Relaxed structures: F-43m CdS(111)A on I222 Ag2BaSnSe4(010)

8 cells of CdS(111)A on 2 of Ag2BaSnSe4(010), with [10-1] along [001]; the film is strained by +0.7% and −0.6% in the plane and −0.1% along its normal. The learned potential PET-MAD placed the film on the substrate, for up to three pairs of terminations. DFT then relaxed up to 6 Å on each side of the interface, with the rest of the substrate held and the rest of the film rigid, and the same atoms of each slab alone.

The strained slab of F-43m CdS(111)A alone (56 Cd and 56 S atoms), relaxed in r2SCAN+rVV10:
112
Lattice="0 8.3494 0 -14.2779 0 0 0 0 36" pbc="T T F"
S -12.693 6.512 6.561
S -5.554 6.512 6.562
Cd -13.759 4.743 8.093
Cd -6.621 4.743 8.093
Cd -10.675 6.513 8.135
Cd -3.536 6.512 8.135
Cd -13.761 8.279 8.094
Cd -6.621 8.28 8.094
Cd -10.025 2.337 8.835
S -7.585 2.336 8.799
Cd -2.886 2.337 8.835
S -0.446 2.336 8.799
S -8.246 6.511 9.035
S -1.107 6.51 9.035
S -11.444 0.369 9.165
S -4.304 0.368 9.165
S -11.443 4.306 9.165
S -4.304 4.306 9.165
Cd -7.773 2.332 11.467
Cd -0.634 2.332 11.467
Cd -7.847 6.507 11.54
Cd -0.709 6.507 11.54
Cd -11.386 0.238 11.66
Cd -4.247 0.238 11.66
Cd -11.386 4.426 11.661
Cd -4.247 4.426 11.661
S -8.993 0.245 12.423
S -1.854 0.245 12.423
S -12.563 2.332 12.423
S -5.424 2.332 12.423
S -8.993 4.42 12.423
S -1.854 4.42 12.423
S -12.563 6.507 12.423
S -5.424 6.507 12.423
Cd -9.01 0.245 14.963
Cd -1.871 0.245 14.963
Cd -12.579 2.332 14.963
Cd -5.44 2.332 14.963
Cd -9.01 4.42 14.963
Cd -1.871 4.42 14.963
Cd -12.579 6.507 14.963
Cd -5.44 6.507 14.963
S -13.753 0.245 15.805
S -6.614 0.245 15.805
S -10.183 2.332 15.805
S -3.044 2.332 15.805
S -13.753 4.42 15.805
S -6.614 4.42 15.805
S -10.183 6.507 15.805
S -3.044 6.507 15.805
Cd -13.769 0.245 18.345
Cd -6.63 0.245 18.345
Cd -10.199 2.332 18.345
Cd -3.06 2.332 18.345
Cd -13.769 4.42 18.345
Cd -6.63 4.42 18.345
Cd -10.199 6.507 18.345
Cd -3.06 6.507 18.345
S -11.373 0.245 19.187
S -4.234 0.245 19.187
S -7.804 2.332 19.187
S -0.665 2.332 19.187
S -11.373 4.42 19.187
S -4.234 4.42 19.187
S -7.804 6.507 19.187
S -0.665 6.507 19.187
Cd -11.389 0.245 21.727
Cd -4.25 0.245 21.727
Cd -7.82 2.332 21.727
Cd -0.681 2.332 21.727
Cd -11.389 4.42 21.727
Cd -4.25 4.42 21.727
Cd -7.82 6.507 21.727
Cd -0.681 6.507 21.727
S -8.993 0.245 22.569
S -1.854 0.245 22.569
S -12.563 2.332 22.569
S -5.424 2.332 22.569
S -8.993 4.42 22.569
S -1.854 4.42 22.569
S -12.563 6.507 22.569
S -5.424 6.507 22.569
Cd -8.995 0.238 25.111
Cd -1.854 0.268 25.111
Cd -12.551 2.339 25.092
Cd -5.396 2.338 25.111
Cd -8.993 4.443 25.111
Cd -1.856 4.412 25.111
Cd -12.535 6.513 25.111
Cd -5.412 6.513 25.092
S -13.735 0.24 25.947
S -6.598 0.263 25.949
S -10.144 2.341 25.95
S -3.02 2.34 25.915
S -13.737 4.437 25.949
S -6.596 4.415 25.947
S -10.159 6.514 25.915
S -3.005 6.515 25.95
Cd -13.492 0.649 28.435
Cd -10.588 2.349 28.449
Cd -13.5 4.03 28.438
Cd -6.353 4.824 28.435
Cd -3.449 6.524 28.449
Cd -6.361 8.205 28.438
Cd -3.01 2.346 28.482
Cd -10.149 6.52 28.482
S -11.296 0.217 29.428
S -4.168 0.302 29.426
S -0.671 2.336 29.438
S -4.157 4.392 29.428
S -11.307 4.477 29.426
S -7.81 6.511 29.438

The interface (24 Ag, 12 Ba, 56 Cd, 56 S, 48 Se and 12 Sn atoms), relaxed in r2SCAN+rVV10:
208
Lattice="0 8.3494 0 -14.2779 0 0 0 0 60.48" pbc="T T F"
Se -8.528 1.61 7.268
Se -1.389 1.61 7.268
Se -12.883 6.733 7.275
Se -5.744 6.733 7.275
Sn -14.273 0.002 8.634
Sn -7.134 0.002 8.634
Ag -10.54 1.453 8.809
Ag -3.401 1.453 8.809
Ag -10.865 6.893 8.807
Ag -3.726 6.893 8.807
Ba -7.138 4.172 8.92
Ba 0.001 4.172 8.92
Se -12.731 1.433 10.131
Se -5.592 1.433 10.131
Se -8.678 6.924 10.136
Se -1.539 6.924 10.136
Se -9.234 2.707 11.091
Se -2.095 2.707 11.091
Se -12.181 5.639 11.091
Se -5.042 5.639 11.091
Ba -10.708 0 12.546
Ba -3.57 0 12.546
Ag -7.139 2.683 12.546
Ag 0 2.683 12.546
Sn -10.708 4.175 12.546
Sn -3.57 4.175 12.546
Ag -7.139 5.667 12.546
Ag 0 5.667 12.546
Se -12.173 2.722 14.025
Se -5.034 2.722 14.025
Se -9.244 5.627 14.025
Se -2.105 5.627 14.025
Se -8.604 1.453 14.807
Se -1.465 1.453 14.807
Se -12.813 6.897 14.807
Se -5.674 6.897 14.807
Sn -7.139 0 16.285
Sn 0 0 16.285
Ag -10.708 1.492 16.285
Ag -3.57 1.492 16.285
Ba -7.139 4.175 16.285
Ba 0 4.175 16.285
Ag -10.708 6.858 16.285
Ag -3.57 6.858 16.285
Se -12.813 1.453 17.764
Se -5.674 1.453 17.764
Se -8.604 6.897 17.764
Se -1.465 6.897 17.764
Se -9.244 2.722 18.546
Se -2.105 2.722 18.546
Se -12.173 5.627 18.546
Se -5.034 5.627 18.546
Ba -10.708 0 20.025
Ba -3.57 0 20.025
Ag -7.139 2.683 20.025
Ag 0 2.683 20.025
Sn -10.708 4.175 20.025
Sn -3.57 4.175 20.025
Ag -7.139 5.667 20.025
Ag 0 5.667 20.025
Se -12.173 2.722 21.503
Se -5.034 2.722 21.503
Se -9.244 5.627 21.503
Se -2.105 5.627 21.503
Se -8.604 1.453 22.286
Se -1.465 1.453 22.286
Se -12.813 6.897 22.286
Se -5.674 6.897 22.286
Sn -14.275 0.003 23.757
Sn -7.138 -0.001 23.76
Ag -10.683 1.491 23.773
Ag -3.536 1.486 23.798
Ba -7.126 4.172 23.777
Ba -0.009 4.172 23.788
Ag -10.73 6.861 23.776
Ag -3.593 6.859 23.779
Se -12.785 1.45 25.22
Se -5.646 1.418 25.243
Se -8.627 6.912 25.227
Se -1.479 6.902 25.22
Se -5.028 5.602 26.131
Se -2.049 2.635 26.161
Se -9.195 2.728 26.154
Se -12.256 5.683 26.173
Ba -10.7 0.061 27.515
Ag -14.179 2.739 27.492
Ag -7.027 2.703 27.473
Ag -7.171 5.59 27.45
Ag -0.129 5.633 27.522
Sn -10.727 4.199 27.601
Sn -3.506 4.157 27.638
Ba -3.511 8.261 27.569
Se -9.24 5.806 28.87
Se -5.001 2.583 28.982
Se -12.169 2.661 29.009
Se -2.1 5.652 29.078
Cd -5.573 3.663 31.637
Cd -12.657 3.86 31.632
Cd -9.386 5.835 31.702
Cd -2.272 1.834 31.836
Cd -12.765 7.806 31.821
S -3.2 7.912 31.755
S -10.341 8.126 31.81
Cd -5.647 8.146 31.812
S -7.104 1.74 31.924
S -14.155 5.807 31.851
S -6.815 5.899 31.912
S -14.011 1.672 31.958
S -10.254 3.574 32.043
S -3.174 4.069 32.047
Cd -14.001 5.837 34.402
Cd -3.227 7.927 34.358
Cd -10.374 8.033 34.38
Cd -13.974 1.691 34.544
Cd -6.878 1.73 34.455
Cd -10.41 3.819 34.529
Cd -3.295 3.806 34.548
Cd -6.834 5.888 34.492
S -11.58 1.707 35.33
S -4.447 1.657 35.286
S -7.996 3.818 35.34
S -0.871 3.778 35.332
S -11.593 5.944 35.287
S -4.445 5.923 35.323
S -0.876 7.933 35.298
S -8.018 7.972 35.309
Cd -11.573 1.712 37.85
Cd -4.434 1.712 37.85
Cd -8.003 3.799 37.85
Cd -0.864 3.799 37.85
Cd -11.573 5.887 37.85
Cd -4.434 5.887 37.85
Cd -8.003 7.974 37.85
Cd -0.864 7.974 37.85
S -9.177 1.712 38.692
S -2.038 1.712 38.692
S -12.746 3.799 38.692
S -5.607 3.799 38.692
S -9.177 5.887 38.692
S -2.038 5.887 38.692
S -12.746 7.974 38.692
S -5.607 7.974 38.692
Cd -9.193 1.712 41.232
Cd -2.054 1.712 41.232
Cd -12.762 3.799 41.232
Cd -5.624 3.799 41.232
Cd -9.193 5.887 41.232
Cd -2.054 5.887 41.232
Cd -12.762 7.974 41.232
Cd -5.624 7.974 41.232
S -13.936 1.712 42.074
S -6.797 1.712 42.074
S -10.367 3.799 42.074
S -3.228 3.799 42.074
S -13.936 5.887 42.074
S -6.797 5.887 42.074
S -10.367 7.974 42.074
S -3.228 7.974 42.074
Cd -13.952 1.712 44.614
Cd -6.813 1.712 44.614
Cd -10.383 3.799 44.614
Cd -3.244 3.799 44.614
Cd -13.952 5.887 44.614
Cd -6.813 5.887 44.614
Cd -10.383 7.974 44.614
Cd -3.244 7.974 44.614
S -11.557 1.712 45.456
S -4.418 1.712 45.456
S -7.987 3.799 45.456
S -0.848 3.799 45.456
S -11.557 5.887 45.456
S -4.418 5.887 45.456
S -7.987 7.974 45.456
S -0.848 7.974 45.456
Cd -11.573 1.712 47.996
Cd -4.434 1.712 47.996
Cd -8.003 3.799 47.996
Cd -0.864 3.799 47.996
Cd -11.573 5.887 47.996
Cd -4.434 5.887 47.996
Cd -8.003 7.974 47.996
Cd -0.864 7.974 47.996
S -9.177 1.717 48.774
S -2.037 1.71 48.77
S -12.743 3.8 48.769
S -9.176 5.884 48.77
S -2.038 5.892 48.774
S -5.604 7.975 48.769
S -5.611 3.799 48.974
S -12.75 7.974 48.974
Cd -2.119 1.551 51.281
Cd -9.249 1.88 51.285
Cd -12.527 3.793 51.275
Cd -9.258 5.726 51.281
Cd -2.11 6.054 51.285
Cd -5.388 7.967 51.275
Cd -5.615 3.797 51.587
Cd -12.754 7.972 51.587
S -6.809 1.614 52.239
S -13.956 1.808 52.226
S -3.119 3.805 52.212
S -13.948 5.788 52.239
S -6.817 5.983 52.226
S -10.258 7.98 52.212
S -10.33 3.8 52.389
S -3.191 7.975 52.389
Cd -0.832 3.799 53.201
Cd -7.971 7.973 53.201

The strained slab of F-43m CdS(111)A alone (56 Cd and 56 S atoms), relaxed in r2SCAN+rVV10:
112
Lattice="0 8.3494 0 -14.2779 0 0 0 0 34.56" pbc="T T F"
Cd -2.258 1.722 6.588
Cd -5.581 3.654 6.589
Cd -12.726 3.951 6.59
Cd -9.396 5.897 6.589
Cd -12.72 7.829 6.59
Cd -5.587 8.125 6.588
S -13.976 1.715 6.718
S -7.065 1.718 6.686
S -10.304 3.631 6.673
S -3.163 3.987 6.683
S -14.204 5.892 6.686
S -6.837 5.888 6.718
S -3.165 7.806 6.674
S -10.301 8.162 6.683
Cd -6.857 1.714 9.216
Cd -10.379 3.771 9.203
Cd -3.244 3.828 9.213
Cd -13.997 5.888 9.216
Cd -3.24 7.946 9.203
Cd -10.383 8.002 9.213
Cd -13.965 1.714 9.291
Cd -6.826 5.888 9.29
S -11.573 1.715 10.102
S -4.432 1.712 10.063
S -8.004 3.804 10.101
S -0.865 3.799 10.102
S -11.571 5.886 10.063
S -4.434 5.89 10.102
S -8.002 7.973 10.102
S -0.865 7.979 10.102
Cd -11.562 1.713 12.621
Cd -4.423 1.713 12.621
Cd -7.992 3.8 12.621
Cd -0.853 3.8 12.621
Cd -11.562 5.888 12.621
Cd -4.423 5.888 12.621
Cd -7.992 7.975 12.621
Cd -0.853 7.975 12.621
S -9.166 1.713 13.463
S -2.027 1.713 13.463
S -12.735 3.8 13.463
S -5.596 3.8 13.463
S -9.166 5.888 13.463
S -2.027 5.888 13.463
S -12.735 7.975 13.463
S -5.596 7.975 13.463
Cd -9.182 1.713 16.003
Cd -2.043 1.713 16.003
Cd -12.751 3.8 16.003
Cd -5.612 3.8 16.003
Cd -9.182 5.888 16.003
Cd -2.043 5.888 16.003
Cd -12.751 7.975 16.003
Cd -5.612 7.975 16.003
S -13.925 1.713 16.845
S -6.786 1.713 16.845
S -10.356 3.8 16.845
S -3.217 3.8 16.845
S -13.925 5.888 16.845
S -6.786 5.888 16.845
S -10.356 7.975 16.845
S -3.217 7.975 16.845
Cd -13.941 1.713 19.385
Cd -6.802 1.713 19.385
Cd -10.372 3.8 19.385
Cd -3.233 3.8 19.385
Cd -13.941 5.888 19.385
Cd -6.802 5.888 19.385
Cd -10.372 7.975 19.385
Cd -3.233 7.975 19.385
S -11.546 1.713 20.227
S -4.407 1.713 20.227
S -7.976 3.8 20.227
S -0.837 3.8 20.227
S -11.546 5.888 20.227
S -4.407 5.888 20.227
S -7.976 7.975 20.227
S -0.837 7.975 20.227
Cd -11.562 1.713 22.767
Cd -4.423 1.713 22.767
Cd -7.992 3.8 22.767
Cd -0.853 3.8 22.767
Cd -11.562 5.888 22.767
Cd -4.423 5.888 22.767
Cd -7.992 7.975 22.767
Cd -0.853 7.975 22.767
S -9.166 1.718 23.545
S -2.026 1.711 23.541
S -12.732 3.801 23.54
S -9.165 5.885 23.541
S -2.027 5.893 23.545
S -5.593 7.976 23.54
S -5.6 3.8 23.745
S -12.739 7.975 23.745
Cd -12.516 3.794 26.046
Cd -5.377 7.968 26.046
Cd -2.107 1.552 26.051
Cd -9.238 1.881 26.055
Cd -9.246 5.727 26.051
Cd -2.099 6.055 26.055
Cd -5.604 3.798 26.358
Cd -12.743 7.973 26.358
S -6.798 1.615 27.01
S -13.944 1.809 26.996
S -3.108 3.806 26.983
S -13.937 5.789 27.01
S -6.806 5.984 26.996
S -10.247 7.981 26.983
S -10.319 3.801 27.16
S -3.18 7.976 27.16
Cd -0.821 3.8 27.972
Cd -7.96 7.975 27.972
